Relaxed surfaces of SiSe (P63mc)

Miller indices refer to the conventional cell with roughly a = 3.5 Å, c = 12.4 Å. A slab's termination, or an adsorbate's site, needn't be the most stable one. Unless it was free, the lattice is the bulk crystal's, which may come from another functional.

A (0001) slab (2 Se and 2 Si atoms), relaxed in r2SCAN with the first 2 atoms held:
4
Lattice="3.5026 0 0 -1.7513 3.0334 0 0 0 21.1196" pbc="T T F"
Si 0 2.022 8.348
Se 0 2.022 12.772
Se 1.751 1.011 6.949
Si 1.751 1.011 14.17
